Relaxed structures from a DFT study of the reaction SiH3* + H* → SiH2* + H2(g) (elimination from an adsorbed fragment; the group's H leaves with the other site's H) at two neighbouring top atoms (C-SiH3 and C-H) on otherwise H-covered 4H-SiC(000-1)

They can include metastable forms, forms that only their symmetry keeps from distorting, and reference structures, such as a clean host or a free molecule. Many lattices were held, and may come from another functional. Learned potentials proposed many of the starting structures, and made any amorphous part.

A slab (48 C, 26 H and 49 Si atoms), relaxed in r2SCAN+rVV10 with the first 36 atoms held:
123
Lattice="10.6518 0 0 -5.3259 9.2247 0 0 0 27.5" pbc="T T F"
H 3.551 0 6
H 8.877 0 6
H 0.888 1.538 6
H 6.213 1.538 6
H -1.775 3.075 6
H 3.551 3.075 6
H 0.888 4.612 6
H 6.213 4.612 6
H -1.775 6.15 6
H 3.551 6.15 6
H -4.438 7.687 6
H 0.888 7.687 6
Si 3.551 0 7.49
Si 8.877 0 7.49
Si 0.888 1.538 7.49
Si 6.213 1.538 7.49
Si -1.775 3.075 7.49
Si 3.551 3.075 7.49
Si 0.888 4.612 7.49
Si 6.213 4.612 7.49
Si -1.775 6.15 7.49
Si 3.551 6.15 7.49
Si -4.438 7.687 7.49
Si 0.888 7.687 7.49
C 0 0 8.117
C 5.326 0 8.117
C 2.663 1.538 8.117
C 7.989 1.538 8.117
C 0 3.075 8.117
C 5.326 3.075 8.117
C -2.663 4.612 8.117
C 2.663 4.612 8.117
C 0 6.15 8.117
C 5.326 6.15 8.117
C -2.663 7.687 8.117
C 2.663 7.687 8.117
Si 2.663 1.537 10.006
Si 7.997 1.537 9.999
Si 0.003 3.077 10.006
Si 5.327 3.078 10.004
Si -2.665 4.617 10.014
Si 2.661 4.615 10.006
Si -0.003 6.15 10.012
Si 5.322 6.15 10.012
Si -2.665 7.684 10.006
Si 2.66 7.683 10.015
Si -5.324 9.222 10.006
Si 0.001 9.222 10.004
C 0.889 1.537 10.639
C 6.225 1.537 10.618
C -1.773 3.079 10.635
C 3.549 3.081 10.632
C 0.888 4.614 10.645
C -4.438 7.686 10.645
C -1.777 9.218 10.632
C 3.553 9.22 10.635
C 6.207 4.615 10.652
C 3.55 6.144 10.657
C -1.776 6.155 10.658
C 0.88 7.685 10.652
Si 0.886 1.537 12.521
Si 6.239 1.537 12.485
Si -1.772 3.083 12.514
Si 3.546 3.086 12.509
Si 0.888 4.615 12.532
Si 6.203 4.612 12.543
Si 0.876 7.687 12.543
Si 6.214 7.684 12.532
Si -1.78 9.213 12.509
Si 3.554 9.216 12.514
Si 3.55 6.138 12.553
Si -1.777 6.161 12.553
C 4.455 1.537 13.049
C 9.755 1.537 13.13
C 7.107 3.078 13.136
C 1.781 9.22 13.136
C 1.777 0.001 13.155
C 1.777 3.073 13.154
C -0.885 4.618 13.162
C 4.427 4.591 13.215
C 7.096 6.147 13.172
C 1.77 6.152 13.172
C -0.899 7.708 13.217
C 4.441 7.681 13.163
Si 4.486 1.537 14.87
Si 9.745 1.537 15.008
Si 1.779 3.056 15.05
Si 7.114 3.079 15.02
Si 1.787 9.219 15.02
Si 1.779 0.019 15.051
Si -0.879 4.624 15.055
Si 7.097 6.146 15.067
Si 1.771 6.151 15.067
Si 4.448 7.675 15.057
Si 4.419 4.547 15.155
Si -0.907 7.752 15.157
C 0.845 1.538 15.606
C 6.23 1.537 15.557
C -1.774 3.079 15.625
C 3.553 9.22 15.626
C 3.546 0.14 15.726
C 3.547 2.936 15.722
C 0.901 4.603 15.654
C 6.219 4.594 15.67
C 3.549 6.133 15.677
C -1.777 6.165 15.676
C -4.423 7.696 15.655
C 0.894 7.704 15.67
H 8.869 0.02 16.728
H 0.769 1.537 16.7
H 6.181 1.536 16.654
H 8.869 3.055 16.728
H 0.903 4.594 16.756
H 6.278 4.568 16.771
H -1.801 6.115 16.777
H 3.525 6.176 16.779
H -4.423 7.703 16.758
H 0.952 7.731 16.771
Si 3.488 1.543 17.074
H 2.307 1.545 17.971
H 4.644 1.539 18.008
H -2.101 7.99 18.392
H -2.149 7.795 19.112

A slab (48 C, 24 H and 49 Si atoms), relaxed in r2SCAN+rVV10 with the first 36 atoms held:
121
Lattice="10.6518 0 0 -5.3259 9.2247 0 0 0 27.5" pbc="T T F"
H 3.551 0 6
H 8.877 0 6
H 0.888 1.538 6
H 6.213 1.538 6
H -1.775 3.075 6
H 3.551 3.075 6
H 0.888 4.612 6
H 6.213 4.612 6
H -1.775 6.15 6
H 3.551 6.15 6
H -4.438 7.687 6
H 0.888 7.687 6
Si 3.551 0 7.49
Si 8.877 0 7.49
Si 0.888 1.538 7.49
Si 6.213 1.538 7.49
Si -1.775 3.075 7.49
Si 3.551 3.075 7.49
Si 0.888 4.612 7.49
Si 6.213 4.612 7.49
Si -1.775 6.15 7.49
Si 3.551 6.15 7.49
Si -4.438 7.687 7.49
Si 0.888 7.687 7.49
C 0 0 8.117
C 5.326 0 8.117
C 2.663 1.538 8.117
C 7.989 1.538 8.117
C 0 3.075 8.117
C 5.326 3.075 8.117
C -2.663 4.612 8.117
C 2.663 4.612 8.117
C 0 6.15 8.117
C 5.326 6.15 8.117
C -2.663 7.687 8.117
C 2.663 7.687 8.117
Si 2.663 1.537 10.006
Si 7.997 1.538 9.999
Si 0.002 3.077 10.007
Si 5.327 3.078 10.004
Si -2.665 4.617 10.014
Si 2.661 4.616 10.006
Si -0.003 6.15 10.012
Si 5.323 6.15 10.012
Si -2.665 7.684 10.006
Si 2.661 7.682 10.014
Si -5.323 9.223 10.006
Si 0.001 9.222 10.004
C 0.889 1.537 10.639
C 6.225 1.537 10.618
C -1.773 3.079 10.635
C 3.549 3.081 10.632
C 0.888 4.614 10.645
C -4.438 7.686 10.645
C -1.777 9.218 10.632
C 3.553 9.22 10.634
C 6.207 4.615 10.651
C 3.55 6.144 10.657
C -1.776 6.155 10.658
C 0.88 7.685 10.651
Si 0.886 1.537 12.521
Si 6.24 1.536 12.484
Si -1.772 3.083 12.514
Si 3.546 3.086 12.509
Si 0.889 4.615 12.532
Si 6.203 4.612 12.542
Si -4.437 7.684 12.532
Si 0.876 7.687 12.542
Si -1.78 9.213 12.509
Si 3.554 9.215 12.513
Si 3.55 6.138 12.552
Si -1.776 6.161 12.553
C 4.456 1.537 13.048
C 9.755 1.537 13.129
C 7.107 3.078 13.135
C 1.781 9.22 13.135
C 1.777 0.002 13.155
C 1.777 3.073 13.154
C -0.885 4.618 13.163
C 4.428 4.59 13.215
C 7.097 6.147 13.172
C 1.771 6.152 13.171
C -0.899 7.708 13.216
C 4.441 7.681 13.162
Si 4.486 1.537 14.869
Si 9.745 1.536 15.007
Si 7.114 3.079 15.019
Si 1.787 9.219 15.019
Si 1.78 0.019 15.051
Si 1.78 3.055 15.05
Si -0.878 4.624 15.056
Si 7.098 6.148 15.067
Si 1.772 6.151 15.066
Si 4.447 7.675 15.056
Si 4.42 4.547 15.155
Si -0.907 7.752 15.156
C 0.844 1.537 15.606
C 6.23 1.537 15.556
C -1.773 3.079 15.625
C 3.552 9.22 15.625
C 3.547 0.14 15.724
C 3.547 2.935 15.723
C 0.902 4.603 15.654
C 6.22 4.595 15.669
C 3.549 6.133 15.676
C -1.776 6.166 15.678
C -4.424 7.696 15.654
C 0.894 7.704 15.669
H 8.868 0.019 16.727
H 0.768 1.537 16.7
H 6.182 1.537 16.652
H 8.87 3.054 16.728
H 0.905 4.594 16.757
H 6.278 4.567 16.77
H -1.801 6.122 16.78
H 3.525 6.176 16.779
H -4.422 7.705 16.757
H 0.954 7.731 16.77
Si 3.489 1.538 17.073
H 2.309 1.539 17.972
H 4.644 1.539 18.007
